Relaxed structures: Pm-3m Sr3SnO(100) on Fm-3m CsF(100)

5 cells of Sr3SnO(100) on 8 of CsF(100), with [02-1] along [001]; the film is strained by +3.7% and +3.7% in the plane and −2.1% along its normal. The learned potential PET-MAD placed the film on the substrate, for up to three pairs of terminations. DFT then relaxed up to 6 Å on each side of the interface, with the rest of the substrate held and the rest of the film rigid, and the same atoms of each slab alone.

The interface (56 Cs, 56 F, 15 O, 15 Sn and 45 Sr atoms), relaxed in r2SCAN+rVV10:
187
Lattice="8.4155 8.4155 0 -8.4155 8.4155 0 0 0 48" pbc="T T F"
Cs -0.002 0.002 7
Cs -4.21 4.209 7
Cs -0.002 4.209 7
Cs 4.205 4.209 7
Cs -4.21 8.417 7
Cs -0.002 8.417 7
Cs 4.205 8.417 7
Cs -0.002 12.625 7
F 2.099 2.104 7.111
F -2.109 6.312 7.111
F 2.099 6.312 7.111
F 6.307 6.312 7.111
F -2.109 10.52 7.111
F 2.099 10.52 7.111
F 6.307 10.52 7.111
F 2.099 14.728 7.111
F -0.001 0.008 9.944
F -4.209 4.216 9.944
F -0.001 4.216 9.944
F 4.207 4.216 9.944
F -4.209 8.424 9.944
F -0.001 8.424 9.944
F 4.207 8.424 9.944
F -0.001 12.632 9.944
Cs -2.097 2.112 10.014
Cs 2.111 2.112 10.014
Cs -6.305 6.32 10.014
Cs -2.097 6.32 10.014
Cs 2.111 6.32 10.014
Cs 6.319 6.32 10.014
Cs -2.097 10.527 10.014
Cs 2.111 10.527 10.014
Cs 0 0 13.003
F -2.104 2.104 13.003
F 2.104 2.104 13.003
Cs -4.208 4.208 13.003
Cs 0 4.208 13.003
Cs 4.208 4.208 13.003
F -6.312 6.312 13.003
F -2.104 6.312 13.003
F 2.104 6.312 13.003
F 6.312 6.312 13.003
Cs -4.208 8.415 13.003
Cs 0 8.415 13.003
Cs 4.208 8.415 13.003
F -2.104 10.519 13.003
F 2.104 10.519 13.003
Cs 0 12.623 13.003
F 0 0 15.978
Cs -2.104 2.104 15.978
Cs 2.104 2.104 15.978
F -4.208 4.208 15.978
F 0 4.208 15.978
F 4.208 4.208 15.978
Cs -6.312 6.312 15.978
Cs -2.104 6.312 15.978
Cs 2.104 6.312 15.978
Cs 6.312 6.312 15.978
F -4.208 8.415 15.978
F 0 8.415 15.978
F 4.208 8.415 15.978
Cs -2.104 10.519 15.978
Cs 2.104 10.519 15.978
F 0 12.623 15.978
Cs 0 0 18.953
F -2.104 2.104 18.953
F 2.104 2.104 18.953
Cs -4.208 4.208 18.953
Cs 0 4.208 18.953
Cs 4.208 4.208 18.953
F -6.312 6.312 18.953
F -2.104 6.312 18.953
F 2.104 6.312 18.953
F 6.312 6.312 18.953
Cs -4.208 8.415 18.953
Cs 0 8.415 18.953
Cs 4.208 8.415 18.953
F -2.104 10.519 18.953
F 2.104 10.519 18.953
Cs 0 12.623 18.953
Cs 2.163 6.314 21.803
Cs -6.365 6.407 21.773
Cs -2.068 6.359 21.843
F 4.21 8.455 21.831
Cs 6.29 10.523 21.836
Cs -2.026 10.647 21.772
F -4.269 4.297 21.895
F -4.166 8.52 21.866
F -0.016 0.027 21.975
Cs 2.088 2.096 21.96
F 4.175 4.181 21.958
Cs 6.275 6.351 21.999
F 0.071 8.482 21.955
Cs 2.162 10.539 21.988
F 0.042 4.188 22.085
F 0.056 12.663 22.083
F -1.989 6.417 24.608
Cs -4.508 4.973 24.815
Cs -3.53 9.017 24.815
Cs 0.447 7.957 24.955
Cs -0.518 3.966 25.105
Cs 3.332 4.447 25.304
Cs -0.197 12.21 25.337
Cs -7.888 8.059 25.428
Cs 4.584 9.149 25.556
F 1.7 2.207 26.022
F 1.898 10.241 25.976
F -2.831 11.558 26.083
F 1.878 13.811 26.821
F 1.698 6.316 26.917
F -1.377 1.83 26.983
F -1.202 14.892 27.046
Sr -5.081 6.674 28.402
Sr -6.326 10.183 28.38
Sr 1.953 10.341 28.38
Sr -2.7 3.312 28.51
Sr -2.91 11.753 28.459
O 3.028 4.183 28.636
Sr 3.596 6.774 28.572
Sr 7.036 8.399 28.583
O 4.516 9.144 28.575
O -0.391 11.286 28.587
Sr 0.213 13.69 28.626
Sr 0.553 5.164 28.738
O -1.841 5.732 28.653
O -7.243 7.791 28.666
Sr -1.521 8.154 28.653
Sn 1.183 7.691 30.939
Sn 2.93 12.67 30.92
Sn -0.415 2.57 31.001
Sn -3.824 9.256 30.968
Sr 4.476 9.317 31.008
Sr -0.455 10.985 31.008
Sn -2.224 14.349 31.025
Sr 3.044 4.135 31.052
Sr -2.251 5.817 31.062
Sr -7.184 7.771 31.073
Sr -2.994 3.406 33.562
O 2.897 4.248 33.562
Sr 0.372 5.089 33.562
O -2.152 5.931 33.562
Sr -4.677 6.772 33.562
Sr 3.739 6.772 33.562
O -7.202 7.614 33.562
Sr -1.311 8.456 33.562
Sr 7.105 8.456 33.562
O 4.58 9.297 33.562
Sr -6.36 10.139 33.562
Sr 2.055 10.139 33.562
O -0.469 10.98 33.562
Sr -2.994 11.822 33.562
Sr 0.372 13.505 33.562
Sn -0.469 2.565 36.075
Sr 2.897 4.248 36.075
Sr -2.152 5.931 36.075
Sr -7.202 7.614 36.075
Sn 1.214 7.614 36.075
Sn -3.835 9.297 36.075
Sr 4.58 9.297 36.075
Sr -0.469 10.98 36.075
Sn 2.897 12.663 36.075
Sn -2.152 14.346 36.075
Sr -2.992 3.41 38.582
O 2.893 4.239 38.637
Sr 0.371 5.088 38.581
O -2.157 5.922 38.637
Sr -4.678 6.771 38.581
Sr 3.74 6.776 38.582
O -7.206 7.605 38.637
Sr -1.309 8.459 38.582
Sr 7.104 8.454 38.581
O 4.576 9.288 38.637
Sr -6.358 10.142 38.582
Sr 2.054 10.137 38.581
O -0.473 10.972 38.637
Sr -2.995 11.82 38.581
Sr 0.374 13.508 38.582
Sn -0.47 2.562 40.792
Sn 1.213 7.612 40.792
Sn -3.837 9.295 40.792
Sn 2.896 12.661 40.792
Sn -2.154 14.344 40.792
Sr 2.895 4.243 41.18
Sr -2.154 5.926 41.18
Sr -7.204 7.609 41.18
Sr 4.578 9.293 41.18
Sr -0.471 10.976 41.18

The strained slab of Pm-3m Sr3SnO(100) alone (15 O, 15 Sn and 45 Sr atoms), relaxed in r2SCAN+rVV10:
75
Lattice="8.4155 8.4155 0 -8.4155 8.4155 0 0 0 25.92" pbc="T T F"
Sr -2.98 3.478 6.604
Sr 0.377 5.161 6.609
Sr -4.673 6.842 6.604
Sr 3.746 6.825 6.608
Sr -1.296 8.531 6.6
Sr 7.109 8.519 6.6
Sr -6.359 10.199 6.609
Sr 2.074 10.199 6.604
Sr -2.996 11.886 6.606
Sr 0.375 13.561 6.606
O 2.914 4.32 6.774
O -2.14 5.991 6.772
O -7.196 7.688 6.771
O 4.592 9.37 6.771
O -0.458 11.038 6.771
Sn -0.46 2.63 9.097
Sn 1.223 7.681 9.098
Sn -3.826 9.363 9.098
Sn 2.905 12.73 9.093
Sn -2.143 14.412 9.097
Sr 2.904 4.311 9.167
Sr -2.147 6.003 9.163
Sr -7.198 7.679 9.164
Sr 4.593 9.367 9.163
Sr -0.459 11.042 9.165
Sr -2.985 3.476 11.69
O 2.906 4.317 11.69
Sr 0.382 5.159 11.69
O -2.143 6 11.69
Sr -4.668 6.842 11.69
Sr 3.748 6.842 11.69
O -7.192 7.683 11.69
Sr -1.302 8.525 11.69
Sr 7.114 8.525 11.69
O 4.589 9.366 11.69
Sr -6.351 10.208 11.69
Sr 2.065 10.208 11.69
O -0.46 11.05 11.69
Sr -2.985 11.891 11.69
Sr 0.381 13.574 11.69
Sn -0.46 2.634 14.203
Sr 2.906 4.317 14.203
Sr -2.143 6 14.203
Sr -7.192 7.683 14.203
Sn 1.223 7.683 14.203
Sn -3.826 9.366 14.203
Sr 4.589 9.366 14.203
Sr -0.46 11.05 14.203
Sn 2.906 12.733 14.203
Sn -2.143 14.416 14.203
Sr -2.983 3.479 16.71
Sr 0.381 5.157 16.708
Sr -4.669 6.84 16.708
Sr 3.749 6.845 16.71
Sr -1.3 8.528 16.71
Sr 7.113 8.523 16.708
Sr -6.349 10.211 16.71
Sr 2.064 10.207 16.708
Sr -2.986 11.89 16.708
Sr 0.383 13.578 16.71
O 2.902 4.308 16.764
O -2.147 5.992 16.764
O -7.197 7.675 16.764
O 4.585 9.358 16.764
O -0.464 11.041 16.764
Sn -0.461 2.632 18.919
Sn 1.222 7.681 18.919
Sn -3.828 9.364 18.919
Sn 2.905 12.73 18.919
Sn -2.144 14.413 18.919
Sr 2.904 4.312 19.308
Sr -2.145 5.996 19.308
Sr -7.195 7.679 19.308
Sr 4.587 9.362 19.308
Sr -0.462 11.045 19.308

The interface (56 Cs, 56 F, 15 O, 15 Sn and 45 Sr atoms), relaxed in r2SCAN+rVV10:
187
Lattice="8.4155 8.4155 0 -8.4155 8.4155 0 0 0 48" pbc="T T F"
Cs -0.002 0.002 6.973
Cs -4.21 4.209 6.973
Cs -0.002 4.209 6.973
Cs 4.205 4.209 6.973
Cs -4.21 8.417 6.973
Cs -0.002 8.417 6.973
Cs 4.205 8.417 6.973
Cs -0.002 12.625 6.973
F 2.099 2.104 7.085
F -2.109 6.312 7.085
F 2.099 6.312 7.085
F 6.307 6.312 7.085
F -2.109 10.52 7.085
F 2.099 10.52 7.085
F 6.307 10.52 7.085
F 2.099 14.728 7.085
F -0.001 0.008 9.917
F -4.209 4.216 9.917
F -0.001 4.216 9.917
F 4.207 4.216 9.917
F -4.209 8.424 9.917
F -0.001 8.424 9.917
F 4.207 8.424 9.917
F -0.001 12.632 9.917
Cs -2.097 2.112 9.988
Cs 2.111 2.112 9.988
Cs -6.305 6.32 9.988
Cs -2.097 6.32 9.988
Cs 2.111 6.32 9.988
Cs 6.319 6.32 9.988
Cs -2.097 10.527 9.988
Cs 2.111 10.527 9.988
Cs 0 0 12.976
F -2.104 2.104 12.976
F 2.104 2.104 12.976
Cs -4.208 4.208 12.976
Cs 0 4.208 12.976
Cs 4.208 4.208 12.976
F -6.312 6.312 12.976
F -2.104 6.312 12.976
F 2.104 6.312 12.976
F 6.312 6.312 12.976
Cs -4.208 8.415 12.976
Cs 0 8.415 12.976
Cs 4.208 8.415 12.976
F -2.104 10.519 12.976
F 2.104 10.519 12.976
Cs 0 12.623 12.976
F 0 0 15.951
Cs -2.104 2.104 15.951
Cs 2.104 2.104 15.951
F -4.208 4.208 15.951
F 0 4.208 15.951
F 4.208 4.208 15.951
Cs -6.312 6.312 15.951
Cs -2.104 6.312 15.951
Cs 2.104 6.312 15.951
Cs 6.312 6.312 15.951
F -4.208 8.415 15.951
F 0 8.415 15.951
F 4.208 8.415 15.951
Cs -2.104 10.519 15.951
Cs 2.104 10.519 15.951
F 0 12.623 15.951
Cs 0 0 18.927
F -2.104 2.104 18.927
F 2.104 2.104 18.927
Cs -4.208 4.208 18.927
Cs 0 4.208 18.927
Cs 4.208 4.208 18.927
F -6.312 6.312 18.927
F -2.104 6.312 18.927
F 2.104 6.312 18.927
F 6.312 6.312 18.927
Cs -4.208 8.415 18.927
Cs 0 8.415 18.927
Cs 4.208 8.415 18.927
F -2.104 10.519 18.927
F 2.104 10.519 18.927
Cs 0 12.623 18.927
Cs 2.023 2.122 21.788
F -4.207 8.429 21.833
Cs 2.138 14.682 21.78
F -4.046 4.147 21.944
F 4.113 4.266 21.901
Cs -2.128 6.382 21.878
Cs -2.102 10.549 21.862
F 0.066 12.568 21.932
Cs -2.102 14.6 21.942
F -0.093 16.698 21.864
Cs -2.008 2.053 22.027
F -0.087 4.314 21.991
Cs 2.069 6.338 22.035
F 0.06 8.436 21.967
Cs 2.198 10.54 21.989
F 4.265 8.377 22.079
F 1.551 1.972 24.471
F 2.271 14.516 24.48
F -2.234 10.618 24.596
Cs -4.641 8.76 24.747
Cs 4.027 4.114 24.998
Cs 0.067 16.209 24.95
Cs 0.302 12.323 25.132
Cs -3.909 4.683 25.188
Cs -0.366 8.471 25.151
Cs -0.001 4.032 25.257
Cs 4.408 8.403 25.338
F 1.801 6.403 25.778
F -2.036 13.977 25.813
F -1.424 1.55 25.941
F 2.875 10.849 25.852
F -2.744 7.204 25.988
Sr -2.004 13.326 28.129
Sr -0.597 1.365 28.178
Sr 1.576 6.36 28.18
Sr -3.394 7.811 28.197
Sr 2.975 11.17 28.228
Sn -5.34 11.39 28.575
Sn 1.404 14.703 28.567
Sn -0.251 9.661 28.719
Sn -1.965 4.603 28.771
Sn 4.752 7.998 28.919
Sr -6.158 8.841 30.692
Sr -2.812 10.523 30.749
Sr 0.593 3.766 30.811
Sr -4.538 5.467 30.809
Sr 0.525 12.222 30.811
O -0.299 1.267 30.896
Sr 3.935 5.424 30.885
O 1.419 6.301 30.917
Sr -1.095 7.127 30.871
O -3.627 7.977 30.871
Sr 2.206 8.828 30.92
Sr 5.582 10.552 30.92
O 3.056 11.352 30.916
O -1.962 13.068 30.896
Sr -1.065 15.59 30.873
Sr -0.283 1.26 33.368
Sn -1.966 4.627 33.368
Sr 1.4 6.31 33.368
Sr -3.649 7.993 33.368
Sn 4.766 7.993 33.368
Sn -0.283 9.676 33.368
Sn -5.332 11.359 33.368
Sr 3.083 11.359 33.368
Sr -1.966 13.042 33.368
Sn 1.4 14.725 33.368
O -0.283 1.26 35.881
Sr 0.559 3.785 35.881
Sr -4.491 5.468 35.881
Sr 3.925 5.468 35.881
O 1.4 6.31 35.881
Sr -1.124 7.151 35.881
O -3.649 7.993 35.881
Sr -6.174 8.834 35.881
Sr 2.242 8.834 35.881
Sr -2.808 10.517 35.881
Sr 5.608 10.517 35.881
O 3.083 11.359 35.881
Sr 0.559 12.2 35.881
O -1.966 13.042 35.881
Sr -1.124 15.567 35.881
Sr -0.286 1.258 38.402
Sr 1.397 6.307 38.402
Sr -3.652 7.99 38.402
Sr 3.081 11.356 38.402
Sr -1.969 13.039 38.402
Sn -1.962 4.627 38.525
Sn 4.771 7.993 38.525
Sn -0.278 9.676 38.525
Sn -5.328 11.36 38.525
Sn 1.405 14.726 38.525
O -0.281 1.254 40.798
O 1.403 6.304 40.798
O -3.647 7.987 40.798
O 3.086 11.353 40.798
O -1.964 13.036 40.798
Sr 0.559 3.775 40.944
Sr -4.49 5.458 40.944
Sr 3.918 5.458 40.941
Sr -1.131 7.141 40.941
Sr -6.181 8.824 40.941
Sr 2.242 8.824 40.944
Sr -2.807 10.507 40.944
Sr 5.601 10.507 40.941
Sr 0.552 12.191 40.941
Sr -1.124 15.556 40.944

The strained slab of Pm-3m Sr3SnO(100) alone (15 O, 15 Sn and 45 Sr atoms), relaxed in r2SCAN+rVV10:
75
Lattice="8.4155 8.4155 0 -8.4155 8.4155 0 0 0 25.92" pbc="T T F"
Sr -0.278 1.262 6.67
Sr 1.405 6.312 6.67
Sr -3.645 7.996 6.67
Sr 3.088 11.36 6.67
Sr -1.961 13.044 6.67
Sn -1.961 4.629 7.095
Sn 4.772 7.996 7.095
Sn -0.278 9.678 7.095
Sn -5.327 11.361 7.094
Sn 1.405 14.728 7.095
O -0.278 1.263 9.225
Sr 0.564 3.788 9.209
Sr -4.486 5.47 9.208
Sr 3.931 5.47 9.209
O 1.405 6.312 9.224
Sr -1.119 7.154 9.209
O -3.644 7.996 9.225
Sr -6.169 8.837 9.209
Sr 2.247 8.836 9.209
Sr -2.803 10.519 9.209
Sr 5.613 10.52 9.209
O 3.088 11.361 9.225
Sr 0.564 12.203 9.209
O -1.961 13.045 9.224
Sr -1.12 15.569 9.209
Sr -0.278 1.263 11.732
Sn -1.961 4.629 11.732
Sr 1.406 6.312 11.732
Sr -3.644 7.995 11.732
Sn 4.772 7.995 11.732
Sn -0.277 9.678 11.732
Sn -5.327 11.361 11.732
Sr 3.089 11.361 11.732
Sr -1.961 13.044 11.732
Sn 1.406 14.727 11.732
O -0.278 1.263 14.245
Sr 0.564 3.787 14.245
Sr -4.485 5.47 14.245
Sr 3.93 5.47 14.245
O 1.406 6.312 14.245
Sr -1.119 7.154 14.245
O -3.644 7.995 14.245
Sr -6.168 8.837 14.245
Sr 2.247 8.837 14.245
Sr -2.802 10.52 14.245
Sr 5.613 10.52 14.245
O 3.089 11.361 14.245
Sr 0.564 12.203 14.245
O -1.961 13.044 14.245
Sr -1.119 15.569 14.245
Sr -0.28 1.26 16.766
Sr 1.403 6.309 16.766
Sr -3.647 7.992 16.766
Sr 3.086 11.359 16.766
Sr -1.963 13.042 16.766
Sn -1.956 4.63 16.889
Sn 4.776 7.996 16.889
Sn -0.273 9.679 16.889
Sn -5.322 11.362 16.889
Sn 1.41 14.728 16.889
O -0.275 1.257 19.162
O 1.408 6.306 19.162
O -3.641 7.989 19.162
O 3.091 11.355 19.162
O -1.958 13.039 19.162
Sr 0.564 3.777 19.309
Sr -4.485 5.46 19.309
Sr 3.923 5.46 19.305
Sr -1.126 7.144 19.305
Sr -6.175 8.827 19.305
Sr 2.248 8.826 19.309
Sr -2.802 10.509 19.309
Sr 5.606 10.51 19.305
Sr 0.557 12.193 19.305
Sr -1.119 15.559 19.309
